Relaxed structures from a DFT study of these cases:
- the reaction Al(PMe3)* + PMe3(g) → Al(PMe3)2* at a top Al atom (originally bonded to 5 F) on amorphous AlF3
- the reaction Al(PMe3)2* + 3 F* → Al vacancy + AlF3(PMe3)2(g) at a top Al atom (originally bonded to 5 F) on amorphous AlF3
- the reaction Al* + 3 F* → Al vacancy + AlF3(g) at a top Al atom (originally bonded to 5 F) on amorphous AlF3
- the reaction Al* + 3 F* + 2 PMe3(g) → Al vacancy + AlF3(PMe3)2(g) at a top Al atom (originally bonded to 5 F) on amorphous AlF3
- a top Al atom (originally bonded to 5 F) carrying 1 PMe3 on amorphous AlF3
- a top Al atom (originally bonded to 5 F) carrying 2 PMe3 on amorphous AlF3

They can include metastable forms and reference structures, such as a clean host or a free molecule. Learned potentials proposed many of the starting structures, and made any amorphous part.

A slab (Al26C6F78H18P2), relaxed in r2SCAN+rVV10 with the first 46 atoms held:
130
Lattice="11.8 0 0 0 11.8 0 0 0 30" pbc="T T F"
F 4.232 4.825 6
F 7.532 1.779 6.13
F 10.342 5.325 6.443
F 2.016 9.974 6.829
F 7.903 9.888 6.899
Al 4.697 4.267 7.444
F 6.122 3.341 7.53
Al 11.364 5.458 7.707
F 3.71 11.646 7.723
Al 7.35 1.844 7.753
F 1.009 4.67 7.779
F 11.747 7.155 7.963
F 8.115 0.281 8.149
F 3.412 3.431 8.271
Al 2.283 10.611 8.316
F 5.844 1.202 8.478
F 8.47 3.032 8.482
Al 7.776 10.323 8.475
F 5.192 5.487 8.572
F 8.336 5.902 8.649
F 10.634 9.55 8.709
F 6.002 10.549 8.81
F 1.229 0.101 8.916
F 10.462 4.67 9.047
F 7.917 8.578 9.028
F 1.334 9.37 9.172
Al 4.735 11.797 9.189
F 10.519 0.716 9.45
Al 11.653 8.364 9.37
F 3.644 1.397 9.634
Al 8.75 4.389 9.651
F 3.485 10.546 9.693
F 10.215 7.314 9.765
F 1.349 2.265 10.023
F 6.98 4.283 10.031
F 1.316 7.132 9.981
Al 8.42 7.184 9.966
Al 3.026 3.008 10.056
Al 0.193 0.911 10.197
F 8.186 10.702 10.195
F 4.612 3.821 10.345
F 2.213 4.594 10.252
F 6.625 6.798 10.317
F 7.722 1.379 10.414
Al 5.566 5.362 10.387
F 4.015 6.357 10.532
F 5.311 0.192 10.877
F 8.835 5.689 10.899
F 9.285 3.34 11.017
Al 2.285 6.212 11.13
F 11.516 8.997 11.088
F 0.595 11.409 11.325
Al 8.44 0.194 11.359
F 8.605 8.228 11.429
F 11.226 1.886 11.509
F 3.246 2.485 11.799
F 9.968 11.14 11.759
F 0.733 5.85 11.95
F 5.209 9.758 12.033
F 5.893 5.048 12.173
F 2.474 7.535 12.335
F 3.089 5.123 12.429
Al 11.445 10.203 12.389
F 7.094 11.567 12.463
F 8.978 1.368 12.586
Al 10.048 2.775 12.575
F 11.033 4.217 12.615
Al 5.267 11.463 12.581
F 3.422 11.702 12.557
F 10.243 6.807 12.734
F 5.311 7.302 12.666
F 7.715 6.589 13.023
F 1.372 1.732 13.052
F 1.138 9.477 13.082
Al 8.887 7.967 13.204
Al 3.158 1.545 13.317
F 10.184 9.279 13.259
F 4.982 1.304 13.427
Al 11.504 5.746 13.418
F 7.313 9.021 13.388
Al 5.513 8.829 13.58
Al 6.185 6.038 13.696
F 8.915 3.553 13.769
F 11.646 11.412 13.763
F 10.967 2.074 13.995
Al 2.047 8.196 14.038
F 3.764 8.837 13.99
Al 2.967 4.94 14.118
F 0.504 7.184 14.077
F 1.199 4.743 14.223
F 5.472 10.597 14.177
F 3.216 3.174 14.259
H 7.375 1.27 14.365
F 4.735 5.158 14.41
Al 0.539 1.042 14.496
F 10.375 5.373 14.736
F 2.806 6.569 14.718
F 2.427 0.767 14.771
F 7.229 5.086 14.81
F 5.936 7.513 14.834
F 8.997 7.757 14.88
H 8.798 0.837 15.319
C 7.73 1.055 15.369
Al 8.935 4.35 15.436
F 1.751 8.868 15.54
H 5.269 2.897 15.586
H 7.196 0.19 15.765
F 0.253 1.052 16.116
F 10.114 3.409 16.24
P 7.482 2.512 16.42
H 10.64 7.518 16.455
C 5.671 2.632 16.562
H 7.715 7.939 16.681
H 5.227 1.69 16.889
H 5.403 3.421 17.267
P 8.972 5.993 17.287
H 11.364 6.132 17.289
C 10.561 6.869 17.323
C 7.692 7.256 17.527
H 6.71 6.782 17.568
H 9.113 1.774 18.007
C 8.027 1.875 18.035
H 7.573 0.899 18.217
H 10.649 7.457 18.239
H 7.87 7.797 18.458
H 7.753 2.547 18.845
H 9.679 4.284 18.84
C 8.973 5.113 18.883
H 7.978 4.721 19.094
H 9.254 5.794 19.689

A slab (Al26C6F78H18P2), relaxed in r2SCAN+rVV10 with the first 46 atoms held:
130
Lattice="11.8 0 0 0 11.8 0 0 0 30" pbc="T T F"
F 4.232 4.825 6
F 7.532 1.779 6.13
F 10.342 5.325 6.443
F 2.016 9.974 6.829
F 7.903 9.888 6.899
Al 4.697 4.267 7.444
F 6.122 3.341 7.53
Al 11.364 5.458 7.707
F 3.71 11.646 7.723
Al 7.35 1.844 7.753
F 1.009 4.67 7.779
F 11.747 7.155 7.963
F 8.115 0.281 8.149
F 3.412 3.431 8.271
Al 2.283 10.611 8.316
F 5.844 1.202 8.478
F 8.47 3.032 8.482
Al 7.776 10.323 8.475
F 5.192 5.487 8.572
F 8.336 5.902 8.649
F 10.634 9.55 8.709
F 6.002 10.549 8.81
F 1.229 0.101 8.916
F 10.462 4.67 9.047
F 7.917 8.578 9.028
F 1.334 9.37 9.172
Al 4.735 11.797 9.189
F 10.519 0.716 9.45
Al 11.653 8.364 9.37
F 3.644 1.397 9.634
Al 8.75 4.389 9.651
F 3.485 10.546 9.693
F 10.215 7.314 9.765
F 1.349 2.265 10.023
F 6.98 4.283 10.031
F 1.316 7.132 9.981
Al 8.42 7.184 9.966
Al 3.026 3.008 10.056
Al 0.193 0.911 10.197
F 8.186 10.702 10.195
F 4.612 3.821 10.345
F 2.213 4.594 10.252
F 6.625 6.798 10.317
F 7.722 1.379 10.414
Al 5.566 5.362 10.387
F 4.015 6.357 10.532
F 5.322 0.173 10.878
F 8.834 5.694 10.895
F 9.314 3.355 10.997
Al 2.308 6.216 11.116
F 11.474 9.003 11.132
F 0.549 11.367 11.278
Al 8.422 0.206 11.387
F 8.619 8.209 11.436
F 11.197 1.844 11.531
F 3.209 2.444 11.802
F 0.753 5.859 11.889
F 9.877 11.093 11.879
F 5.296 9.751 12.063
F 5.837 5.041 12.171
F 2.484 7.543 12.327
F 3.131 5.131 12.415
Al 11.435 10.233 12.457
F 7.095 11.569 12.498
F 3.429 11.653 12.549
F 8.89 1.465 12.595
Al 10.053 2.802 12.572
F 11.156 4.158 12.575
Al 5.262 11.478 12.598
F 5.282 7.332 12.667
F 10.248 6.628 12.764
F 7.627 6.525 12.911
F 1.325 1.71 13.126
Al 8.9 7.829 13.145
F 1.109 9.454 13.149
F 4.964 1.27 13.44
Al 3.081 1.489 13.357
Al 11.651 5.66 13.382
F 10.156 9.118 13.369
F 7.42 8.903 13.533
F 8.951 3.981 13.6
Al 5.522 8.845 13.614
Al 6.096 6.053 13.662
F 11.643 11.502 13.671
F 0.52 7.152 14.044
Al 2.063 8.172 14.043
F 3.767 8.854 14
F 10.781 2.118 14.058
F 1.266 4.735 14.12
Al 3.01 4.869 14.1
F 3.298 3.137 14.233
F 5.526 10.572 14.207
F 4.762 5.124 14.428
Al 0.505 1.188 14.74
F 2.845 6.524 14.678
F 2.459 0.652 14.797
H 7.412 1.716 14.819
F 8.957 7.003 14.76
F 5.906 7.504 14.844
F 7.159 5.201 14.896
F 10.719 5.213 14.874
H 9.026 1.039 15.142
Al 8.955 5.062 15.126
C 8.148 1.497 15.593
F 0.951 2.603 15.589
F 1.771 8.729 15.594
F 11.596 0.363 16.031
H 10.609 8.16 16.156
H 7.714 0.805 16.317
P 8.634 3.019 16.451
H 7.692 8.085 16.699
H 10.94 2.517 16.945
H 6.305 3.37 16.932
H 11.669 6.972 16.896
C 10.757 7.551 17.045
P 9.342 6.442 17.322
C 10.014 2.548 17.523
C 7.206 3.317 17.544
C 7.933 7.556 17.619
H 9.839 1.552 17.932
H 7.054 6.983 17.917
H 10.895 8.21 17.905
H 7.307 4.259 18.083
H 7.099 2.502 18.262
H 10.114 3.263 18.337
H 8.175 8.277 18.403
H 10.669 5.289 18.987
C 9.713 5.812 18.998
H 8.944 5.131 19.361
H 9.789 6.655 19.687

A slab (Al26C6F78H18P2), relaxed in r2SCAN+rVV10 with the first 46 atoms held:
130
Lattice="11.8 0 0 0 11.8 0 0 0 30" pbc="T T F"
F 4.232 4.825 6
F 7.532 1.779 6.13
F 10.342 5.325 6.443
F 2.016 9.974 6.829
F 7.903 9.888 6.899
Al 4.697 4.267 7.444
F 6.122 3.341 7.53
Al 11.364 5.458 7.707
F 3.71 11.646 7.723
Al 7.35 1.844 7.753
F 1.009 4.67 7.779
F 11.747 7.155 7.963
F 8.115 0.281 8.149
F 3.412 3.431 8.271
Al 2.283 10.611 8.316
F 5.844 1.202 8.478
F 8.47 3.032 8.482
Al 7.776 10.323 8.475
F 5.192 5.487 8.572
F 8.336 5.902 8.649
F 10.634 9.55 8.709
F 6.002 10.549 8.81
F 1.229 0.101 8.916
F 10.462 4.67 9.047
F 7.917 8.578 9.028
F 1.334 9.37 9.172
Al 4.735 11.797 9.189
F 10.519 0.716 9.45
Al 11.653 8.364 9.37
F 3.644 1.397 9.634
Al 8.75 4.389 9.651
F 3.485 10.546 9.693
F 10.215 7.314 9.765
F 1.349 2.265 10.023
F 6.98 4.283 10.031
F 1.316 7.132 9.981
Al 8.42 7.184 9.966
Al 3.026 3.008 10.056
Al 0.193 0.911 10.197
F 8.186 10.702 10.195
F 4.612 3.821 10.345
F 2.213 4.594 10.252
F 6.625 6.798 10.317
F 7.722 1.379 10.414
Al 5.566 5.362 10.387
F 4.015 6.357 10.532
F 5.315 0.189 10.875
F 8.832 5.687 10.903
F 9.313 3.334 10.984
Al 2.295 6.213 11.122
F 11.503 9.014 11.116
F 0.588 11.381 11.276
Al 8.418 0.193 11.373
F 11.221 1.849 11.531
F 8.614 8.194 11.452
F 3.207 2.462 11.804
F 9.918 11.135 11.811
F 0.723 5.86 11.896
F 5.215 9.769 12.048
F 5.877 5.056 12.175
F 2.465 7.529 12.345
F 3.113 5.13 12.422
Al 11.455 10.255 12.438
Al 10.058 2.76 12.545
F 7.077 11.569 12.484
F 3.404 11.688 12.542
F 8.906 1.425 12.577
F 11.077 4.18 12.58
Al 5.235 11.488 12.588
F 5.3 7.332 12.656
F 10.211 6.678 12.833
F 7.69 6.541 13.037
F 1.322 1.762 13.139
Al 8.893 7.936 13.207
F 1.115 9.459 13.153
F 10.18 9.229 13.298
F 4.954 1.286 13.44
Al 3.073 1.514 13.357
Al 11.593 5.681 13.385
F 7.332 8.987 13.429
F 8.865 3.778 13.598
Al 5.502 8.857 13.589
Al 6.121 6.069 13.672
F 11.67 11.535 13.654
F 3.756 8.831 14.009
F 10.768 2.109 14.061
F 1.223 4.749 14.122
Al 2.983 4.885 14.107
F 0.495 7.147 14.077
Al 2.042 8.173 14.058
F 5.479 10.594 14.193
F 3.287 3.158 14.25
F 4.76 5.148 14.416
H 7.325 1.428 14.535
Al 0.508 1.206 14.743
F 2.821 6.521 14.709
F 2.451 0.679 14.8
F 10.56 5.156 14.824
F 5.917 7.51 14.836
F 7.19 5.123 14.899
F 8.964 7.559 14.876
H 8.891 0.702 14.966
Al 8.894 4.631 15.18
C 7.972 1.133 15.359
F 0.923 2.619 15.607
F 1.761 8.739 15.606
H 7.455 0.395 15.975
F 11.605 0.357 16.029
H 10.672 7.78 16.262
P 8.375 2.564 16.385
H 6.033 3.102 16.485
H 7.641 7.856 16.71
H 10.451 1.617 17.125
H 11.569 6.478 17.051
C 10.695 7.126 17.128
C 6.802 2.916 17.236
P 9.199 6.102 17.207
C 9.52 1.912 17.62
C 7.801 7.201 17.562
H 6.897 6.611 17.721
H 6.504 2.059 17.843
H 6.879 3.797 17.873
H 10.776 7.722 18.039
H 9.074 1.018 18.062
H 9.723 2.636 18.403
H 8.008 7.788 18.459
H 10.37 4.664 18.764
C 9.457 5.258 18.807
H 8.622 4.612 19.074
H 9.576 6.014 19.586

A slab (Al26C6F78H18P2), relaxed in r2SCAN+rVV10 with the first 46 atoms held:
130
Lattice="11.8 0 0 0 11.8 0 0 0 30" pbc="T T F"
F 4.232 4.825 6
F 7.532 1.779 6.13
F 10.342 5.325 6.443
F 2.016 9.974 6.829
F 7.903 9.888 6.899
Al 4.697 4.267 7.444
F 6.122 3.341 7.53
Al 11.364 5.458 7.707
F 3.71 11.646 7.723
Al 7.35 1.844 7.753
F 1.009 4.67 7.779
F 11.747 7.155 7.963
F 8.115 0.281 8.149
F 3.412 3.431 8.271
Al 2.283 10.611 8.316
F 5.844 1.202 8.478
F 8.47 3.032 8.482
Al 7.776 10.323 8.475
F 5.192 5.487 8.572
F 8.336 5.902 8.649
F 10.634 9.55 8.709
F 6.002 10.549 8.81
F 1.229 0.101 8.916
F 10.462 4.67 9.047
F 7.917 8.578 9.028
F 1.334 9.37 9.172
Al 4.735 11.797 9.189
F 10.519 0.716 9.45
Al 11.653 8.364 9.37
F 3.644 1.397 9.634
Al 8.75 4.389 9.651
F 3.485 10.546 9.693
F 10.215 7.314 9.765
F 1.349 2.265 10.023
F 6.98 4.283 10.031
F 1.316 7.132 9.981
Al 8.42 7.184 9.966
Al 3.026 3.008 10.056
Al 0.193 0.911 10.197
F 8.186 10.702 10.195
F 4.612 3.821 10.345
F 2.213 4.594 10.252
F 6.625 6.798 10.317
F 7.722 1.379 10.414
Al 5.566 5.362 10.387
F 4.015 6.357 10.532
F 5.317 0.169 10.881
F 8.834 5.692 10.895
F 9.306 3.348 10.991
Al 2.311 6.217 11.113
F 11.474 9.006 11.134
F 0.549 11.369 11.281
Al 8.419 0.204 11.388
F 8.617 8.208 11.438
F 11.192 1.839 11.531
F 3.209 2.443 11.802
F 0.752 5.859 11.873
F 9.875 11.092 11.883
F 5.286 9.747 12.073
F 5.836 5.042 12.171
F 2.48 7.54 12.333
F 3.134 5.132 12.412
F 11.148 4.157 12.542
Al 11.433 10.235 12.463
F 7.091 11.565 12.499
F 8.886 1.462 12.597
Al 10.046 2.802 12.567
Al 5.257 11.474 12.602
F 3.423 11.653 12.556
F 5.275 7.332 12.674
F 10.248 6.632 12.751
F 7.624 6.526 12.911
F 1.322 1.724 13.127
Al 8.898 7.826 13.15
F 1.104 9.45 13.159
F 4.96 1.267 13.444
Al 3.078 1.489 13.358
Al 11.648 5.653 13.355
F 10.153 9.117 13.375
F 7.42 8.899 13.539
F 8.942 3.978 13.591
Al 5.517 8.842 13.627
Al 6.094 6.054 13.665
F 11.644 11.506 13.677
F 0.511 7.139 14.043
Al 2.055 8.164 14.05
F 3.758 8.847 14.017
F 10.778 2.129 14.056
F 1.264 4.725 14.094
Al 3.008 4.865 14.095
F 3.298 3.135 14.235
F 5.521 10.57 14.214
F 4.759 5.123 14.427
Al 0.5 1.21 14.742
F 2.833 6.512 14.686
F 2.445 0.662 14.801
H 7.391 1.738 14.799
F 10.722 5.183 14.829
F 8.966 6.973 14.759
F 5.906 7.5 14.849
F 7.159 5.202 14.896
Al 8.959 5.076 15.111
H 8.998 1.061 15.152
C 8.112 1.518 15.587
F 0.944 2.627 15.595
F 1.745 8.703 15.605
F 11.581 0.396 16.035
H 7.663 0.827 16.303
H 10.329 8.404 16.39
P 8.579 3.043 16.45
H 0.263 6.48 16.749
H 6.238 3.428 16.817
H 10.779 2.25 17.018
H 8.706 8.443 17.1
C 9.726 8.086 17.241
H 11.754 4.864 17.394
P 9.751 6.27 17.355
C 7.107 3.374 17.474
C 11.535 5.923 17.526
C 9.892 2.537 17.589
H 7.194 4.322 18.003
H 10.148 8.523 18.148
H 9.561 1.671 18.165
H 6.957 2.569 18.194
H 10.148 3.345 18.272
H 0.096 6.263 18.499
C 9.077 5.998 19.034
H 8.036 6.321 19.067
H 9.123 4.949 19.323
H 9.647 6.586 19.756

A slab (Al26C6F78H18P2), relaxed in r2SCAN+rVV10 with the first 46 atoms held:
130
Lattice="11.8 0 0 0 11.8 0 0 0 30" pbc="T T F"
F 4.232 4.825 6
F 7.532 1.779 6.13
F 10.342 5.325 6.443
F 2.016 9.974 6.829
F 7.903 9.888 6.899
Al 4.697 4.267 7.444
F 6.122 3.341 7.53
Al 11.364 5.458 7.707
F 3.71 11.646 7.723
Al 7.35 1.844 7.753
F 1.009 4.67 7.779
F 11.747 7.155 7.963
F 8.115 0.281 8.149
F 3.412 3.431 8.271
Al 2.283 10.611 8.316
F 5.844 1.202 8.478
F 8.47 3.032 8.482
Al 7.776 10.323 8.475
F 5.192 5.487 8.572
F 8.336 5.902 8.649
F 10.634 9.55 8.709
F 6.002 10.549 8.81
F 1.229 0.101 8.916
F 10.462 4.67 9.047
F 7.917 8.578 9.028
F 1.334 9.37 9.172
Al 4.735 11.797 9.189
F 10.519 0.716 9.45
Al 11.653 8.364 9.37
F 3.644 1.397 9.634
Al 8.75 4.389 9.651
F 3.485 10.546 9.693
F 10.215 7.314 9.765
F 1.349 2.265 10.023
F 6.98 4.283 10.031
F 1.316 7.132 9.981
Al 8.42 7.184 9.966
Al 3.026 3.008 10.056
Al 0.193 0.911 10.197
F 8.186 10.702 10.195
F 4.612 3.821 10.345
F 2.213 4.594 10.252
F 6.625 6.798 10.317
F 7.722 1.379 10.414
Al 5.566 5.362 10.387
F 4.015 6.357 10.532
F 5.328 0.193 10.877
F 8.836 5.692 10.897
F 9.288 3.348 10.993
F 11.446 8.995 11.113
Al 2.315 6.205 11.185
F 0.511 11.394 11.334
Al 8.431 0.211 11.376
F 8.623 8.219 11.432
F 11.186 1.869 11.516
F 3.236 2.438 11.756
F 0.712 5.906 11.89
F 9.879 11.091 11.886
F 5.321 9.788 12.046
F 5.835 5.061 12.154
F 2.454 7.636 12.272
Al 11.388 10.177 12.427
F 7.12 11.594 12.5
F 8.943 1.455 12.604
Al 10.041 2.845 12.552
F 11.118 4.203 12.557
F 3.025 5.192 12.585
F 5.27 7.38 12.639
Al 5.29 11.497 12.591
F 3.443 11.689 12.575
F 10.214 6.643 12.782
F 7.602 6.553 12.904
F 1.33 1.714 13.004
Al 8.869 7.834 13.149
F 1.093 9.52 13.085
Al 3.149 1.557 13.301
F 5.006 1.298 13.416
Al 11.646 5.698 13.398
F 10.149 9.13 13.364
F 7.425 8.941 13.517
F 8.945 3.927 13.63
Al 6.045 6.088 13.636
Al 5.509 8.876 13.602
F 11.552 11.429 13.789
F 3.756 8.968 13.946
F 10.908 2.156 14.026
F 0.481 7.219 14.033
Al 2.063 8.226 14.004
F 3.259 3.102 14.137
F 1.168 4.746 14.169
F 5.551 10.613 14.198
Al 2.96 4.92 14.447
F 4.771 5.182 14.402
Al 0.52 1.063 14.453
H 7.048 2.03 14.611
F 2.832 6.715 14.607
F 2.346 0.74 14.738
F 8.932 7.055 14.777
F 5.889 7.563 14.824
F 7.146 5.247 14.86
F 10.657 5.224 14.874
H 8.553 1.165 14.957
Al 8.907 5.087 15.146
C 7.698 1.667 15.406
F 1.7 8.935 15.487
H 7.144 0.958 16.025
F 0.17 1.125 16.073
F 2.9 4.628 16.105
H 10.787 7.962 16.208
P 8.272 3.055 16.419
H 5.972 3.742 16.697
H 7.888 8.223 16.745
H 11.696 6.704 17.031
H 10.306 1.939 17.069
C 10.832 7.365 17.117
P 9.32 6.38 17.326
C 6.789 3.501 17.379
C 9.417 2.291 17.597
C 7.992 7.588 17.623
H 7.04 7.078 17.779
H 6.487 2.666 18.014
H 6.974 4.373 18.005
H 10.977 8.026 17.974
H 8.928 1.442 18.08
H 9.721 3.003 18.361
H 8.219 8.202 18.496
H 10.484 5.019 18.952
C 9.587 5.638 18.972
H 8.74 5.027 19.284
H 9.734 6.434 19.705

A slab (Al26C6F78H18P2), relaxed in r2SCAN+rVV10 with the first 46 atoms held:
130
Lattice="11.8 0 0 0 11.8 0 0 0 30" pbc="T T F"
F 4.232 4.825 6
F 7.532 1.779 6.13
F 10.342 5.325 6.443
F 2.016 9.974 6.829
F 7.903 9.888 6.899
Al 4.697 4.267 7.444
F 6.122 3.341 7.53
Al 11.364 5.458 7.707
F 3.71 11.646 7.723
Al 7.35 1.844 7.753
F 1.009 4.67 7.779
F 11.747 7.155 7.963
F 8.115 0.281 8.149
F 3.412 3.431 8.271
Al 2.283 10.611 8.316
F 5.844 1.202 8.478
F 8.47 3.032 8.482
Al 7.776 10.323 8.475
F 5.192 5.487 8.572
F 8.336 5.902 8.649
F 10.634 9.55 8.709
F 6.002 10.549 8.81
F 1.229 0.101 8.916
F 10.462 4.67 9.047
F 7.917 8.578 9.028
F 1.334 9.37 9.172
Al 4.735 11.797 9.189
F 10.519 0.716 9.45
Al 11.653 8.364 9.37
F 3.644 1.397 9.634
Al 8.75 4.389 9.651
F 3.485 10.546 9.693
F 10.215 7.314 9.765
F 1.349 2.265 10.023
F 6.98 4.283 10.031
F 1.316 7.132 9.981
Al 8.42 7.184 9.966
Al 3.026 3.008 10.056
Al 0.193 0.911 10.197
F 8.186 10.702 10.195
F 4.612 3.821 10.345
F 2.213 4.594 10.252
F 6.625 6.798 10.317
F 7.722 1.379 10.414
Al 5.566 5.362 10.387
F 4.015 6.357 10.532
F 5.324 0.209 10.873
F 8.834 5.686 10.904
F 9.284 3.33 10.984
F 11.474 9.004 11.098
Al 2.301 6.204 11.19
F 0.551 11.409 11.334
Al 8.428 0.2 11.364
F 8.615 8.203 11.447
F 11.21 1.879 11.511
F 3.234 2.451 11.757
F 9.921 11.128 11.815
F 0.686 5.904 11.901
F 5.25 9.805 12.026
F 5.871 5.074 12.159
F 2.438 7.627 12.28
Al 11.41 10.199 12.402
Al 10.05 2.807 12.524
F 7.106 11.595 12.485
F 8.964 1.415 12.59
F 11.034 4.233 12.566
F 3 5.189 12.595
F 5.285 7.376 12.629
Al 5.268 11.504 12.58
F 3.422 11.715 12.569
F 10.178 6.692 12.847
F 1.331 1.746 13.016
F 7.654 6.567 13.023
F 1.103 9.531 13.084
Al 8.859 7.932 13.209
Al 3.145 1.576 13.302
F 10.163 9.227 13.301
F 4.998 1.312 13.412
Al 11.591 5.726 13.404
F 7.338 9.016 13.415
F 8.872 3.733 13.643
Al 6.068 6.101 13.65
Al 5.494 8.885 13.574
F 11.568 11.455 13.774
F 3.749 8.953 13.947
F 10.913 2.162 14.018
Al 2.046 8.232 14.012
F 3.251 3.12 14.14
F 0.46 7.227 14.056
F 1.115 4.77 14.192
F 5.51 10.633 14.183
Al 2.938 4.934 14.447
F 4.771 5.203 14.399
Al 0.527 1.077 14.46
H 7.141 1.64 14.462
F 2.811 6.718 14.619
F 2.345 0.758 14.748
F 10.506 5.185 14.832
F 5.899 7.57 14.815
H 8.64 0.813 14.916
F 7.177 5.168 14.875
F 8.939 7.575 14.884
Al 8.847 4.68 15.195
C 7.732 1.277 15.3
F 1.699 8.952 15.492
H 7.151 0.537 15.854
F 0.153 1.156 16.077
F 2.894 4.628 16.105
H 10.682 7.746 16.293
P 8.166 2.648 16.392
H 5.861 3.364 16.454
H 7.637 7.893 16.722
H 11.541 6.422 17.088
H 10.188 1.619 17.187
C 6.595 3.067 17.206
P 9.16 6.113 17.227
C 10.684 7.093 17.161
C 9.231 1.886 17.643
C 7.779 7.235 17.575
H 6.863 6.66 17.722
H 6.214 2.202 17.751
H 6.718 3.899 17.899
H 8.744 0.981 18.011
H 10.776 7.686 18.073
H 9.406 2.558 18.478
H 7.988 7.815 18.476
H 10.255 4.594 18.768
C 9.378 5.24 18.817
H 8.504 4.643 19.076
H 9.539 5.978 19.605

A slab (Al26C6F78H18P2), relaxed in r2SCAN+rVV10 with the first 46 atoms held:
130
Lattice="11.8 0 0 0 11.8 0 0 0 30" pbc="T T F"
F 4.232 4.825 6
F 7.532 1.779 6.13
F 10.342 5.325 6.443
F 2.016 9.974 6.829
F 7.903 9.888 6.899
Al 4.697 4.267 7.444
F 6.122 3.341 7.53
Al 11.364 5.458 7.707
F 3.71 11.646 7.723
Al 7.35 1.844 7.753
F 1.009 4.67 7.779
F 11.747 7.155 7.963
F 8.115 0.281 8.149
F 3.412 3.431 8.271
Al 2.283 10.611 8.316
F 5.844 1.202 8.478
F 8.47 3.032 8.482
Al 7.776 10.323 8.475
F 5.192 5.487 8.572
F 8.336 5.902 8.649
F 10.634 9.55 8.709
F 6.002 10.549 8.81
F 1.229 0.101 8.916
F 10.462 4.67 9.047
F 7.917 8.578 9.028
F 1.334 9.37 9.172
Al 4.735 11.797 9.189
F 10.519 0.716 9.45
Al 11.653 8.364 9.37
F 3.644 1.397 9.634
Al 8.75 4.389 9.651
F 3.485 10.546 9.693
F 10.215 7.314 9.765
F 1.349 2.265 10.023
F 6.98 4.283 10.031
F 1.316 7.132 9.981
Al 8.42 7.184 9.966
Al 3.026 3.008 10.056
Al 0.193 0.911 10.197
F 8.186 10.702 10.195
F 4.612 3.821 10.345
F 2.213 4.594 10.252
F 6.625 6.798 10.317
F 7.722 1.379 10.414
Al 5.566 5.362 10.387
F 4.015 6.357 10.532
F 5.324 0.209 10.872
F 8.835 5.686 10.903
F 9.283 3.33 10.986
F 11.472 9.003 11.099
Al 2.302 6.204 11.188
F 0.549 11.409 11.334
Al 8.427 0.2 11.366
F 8.617 8.205 11.445
F 11.207 1.878 11.512
F 3.232 2.452 11.757
F 9.918 11.127 11.82
F 0.687 5.902 11.897
F 5.251 9.805 12.027
F 5.868 5.074 12.16
F 2.438 7.628 12.279
Al 11.409 10.197 12.404
Al 10.047 2.808 12.526
F 7.104 11.597 12.486
F 8.961 1.417 12.593
F 11.038 4.231 12.565
F 3.003 5.19 12.593
F 5.281 7.377 12.63
Al 5.267 11.505 12.58
F 3.421 11.716 12.566
F 10.179 6.689 12.842
F 1.328 1.748 13.018
F 7.65 6.568 13.012
F 1.103 9.532 13.084
Al 8.859 7.928 13.205
Al 3.143 1.576 13.301
F 10.163 9.223 13.305
F 4.996 1.313 13.41
Al 11.594 5.725 13.399
F 7.341 9.016 13.416
F 8.876 3.743 13.647
Al 6.067 6.103 13.65
Al 5.494 8.887 13.576
F 11.566 11.453 13.774
F 3.747 8.954 13.947
F 10.909 2.161 14.021
F 0.462 7.227 14.05
Al 2.047 8.232 14.011
F 3.253 3.119 14.14
F 1.117 4.77 14.187
F 5.509 10.634 14.184
Al 2.938 4.933 14.446
F 4.773 5.203 14.403
Al 0.525 1.076 14.46
H 7.093 1.707 14.477
F 2.812 6.718 14.617
F 2.343 0.754 14.743
F 10.515 5.189 14.831
F 5.897 7.574 14.815
H 8.583 0.85 14.902
F 7.182 5.183 14.877
F 8.934 7.551 14.878
Al 8.853 4.704 15.196
C 7.689 1.325 15.304
F 1.697 8.949 15.492
H 7.103 0.59 15.859
F 0.154 1.151 16.077
F 2.886 4.627 16.103
H 10.694 7.773 16.274
P 8.16 2.681 16.4
H 5.866 3.428 16.5
H 7.673 7.922 16.753
H 11.572 6.453 17.053
C 10.712 7.119 17.14
H 10.172 1.605 17.158
C 6.607 3.118 17.24
P 9.193 6.133 17.23
C 9.231 1.895 17.631
C 7.817 7.255 17.6
H 6.901 6.682 17.746
H 6.222 2.255 17.786
H 6.751 3.944 17.935
H 8.729 1.004 18.013
H 10.817 7.712 18.051
H 9.442 2.565 18.46
H 8.034 7.826 18.504
H 10.323 4.619 18.749
C 9.441 5.258 18.815
H 8.578 4.653 19.087
H 9.61 5.995 19.602
